Relaxed point defects in BiSc4Te3 (I4/mmm)

Each is one defect in a periodic cell, named by the atoms that it adds and removes. Nearby atoms may have rearranged, and its site needn't be the most stable one. Unless it was free, the lattice is the bulk crystal's, which may come from another functional.

One Sc vacancy (Bi6Sc23Te18), relaxed in r2SCAN+rVV10:
47
Lattice="2.9455 -8.8366 -5.8887 2.9455 8.8366 -5.8887 11.7821 23.5641 0" pbc="T T T"
Bi 11.784 11.784 -11.769
Bi 5.893 0 -11.628
Sc 8.845 8.83 -8.853
Te 5.894 2.925 -8.832
Sc 5.905 5.881 -8.826
Te 8.842 5.882 -8.839
Te 8.834 11.787 -8.842
Sc 11.782 11.781 -8.827
Te 11.776 14.726 -8.826
Sc 11.767 17.669 -8.838
Te 14.723 17.681 -8.832
Sc 14.731 20.64 -8.82
Te 14.753 23.563 -8.827
Sc 2.943 -5.924 -5.881
Bi 2.949 -2.958 -5.879
Sc 2.964 0.001 -5.904
Te 5.89 0 -5.927
Sc 5.886 2.925 -5.909
Sc 2.95 5.925 -5.876
Te 5.896 5.88 -5.883
Sc 8.838 5.895 -5.892
Sc 5.857 8.834 -5.887
Bi 8.823 8.838 -5.895
Te 5.893 11.79 -5.887
Sc 8.834 11.782 -5.894
Te 11.78 11.778 -5.884
Bi 8.853 14.726 -5.876
Sc 11.819 14.731 -5.876
Sc 8.816 17.67 -5.911
Te 11.772 17.677 -5.887
Sc 11.789 20.619 -5.891
Te 11.788 23.563 -5.854
Bi 14.723 26.523 -5.884
Te 8.845 17.673 -2.952
Te 2.944 -0.001 -2.946
Sc 2.937 2.953 -2.945
Te 2.943 5.91 -2.938
Sc 5.874 5.916 -2.93
Te 5.865 8.838 -2.947
Sc 5.885 11.763 -2.934
Te 8.837 11.781 -2.944
Sc 8.853 14.729 -2.929
Sc 11.798 17.65 -2.935
Te 11.785 20.616 -2.938
Sc 11.772 23.573 -2.864
Sc 2.951 5.911 -0.015
Sc 8.832 17.669 -0.008

One Te vacancy (Bi6Sc24Te17), relaxed in r2SCAN+rVV10:
47
Lattice="2.9455 -8.8366 -5.8887 2.9455 8.8366 -5.8887 11.7821 23.5641 0" pbc="T T T"
Bi 5.887 -0.008 -11.758
Sc 7.471 2.944 -8.859
Te 8.82 11.781 -8.865
Sc 11.736 11.766 -8.916
Sc 5.901 0.055 -8.786
Sc 5.884 5.834 -8.805
Te 8.829 5.775 -8.834
Sc 8.826 8.766 -8.783
Te 11.783 14.726 -8.838
Sc 11.825 17.687 -8.758
Te 14.747 17.675 -8.841
Sc 14.737 20.679 -8.816
Te 14.736 23.673 -8.841
Sc 16.096 26.511 -8.844
Sc 5.894 2.945 -5.986
Bi 14.726 26.51 -6.008
Sc 2.943 -5.889 -5.883
Bi 2.946 -2.936 -5.886
Sc 5.88 -2.933 -5.893
Sc 2.958 -0.004 -5.897
Sc 2.957 5.896 -5.914
Sc 8.827 5.878 -5.893
Sc 5.88 8.829 -5.873
Sc 8.854 11.784 -5.896
Te 11.789 11.784 -5.908
Bi 8.835 14.729 -5.876
Sc 11.785 14.729 -5.907
Sc 8.815 17.676 -5.868
Sc 11.793 20.627 -5.927
Te 11.783 23.564 -5.862
Te 5.887 -0.02 -5.831
Te 5.892 5.914 -5.844
Bi 8.83 8.833 -5.846
Te 5.891 11.783 -5.82
Te 11.786 17.675 -5.767
Sc 2.949 2.945 -2.97
Te 2.949 5.908 -2.952
Te 8.847 11.789 -2.96
Te 11.762 20.511 -2.97
Te 2.941 -0.018 -2.936
Sc 5.878 5.961 -2.911
Te 5.907 8.953 -2.928
Sc 8.837 14.726 -2.929
Te 8.827 17.665 -2.942
Sc 11.795 23.506 -2.909
Bi 5.893 11.779 -0.152
Sc 8.829 17.666 -0.019
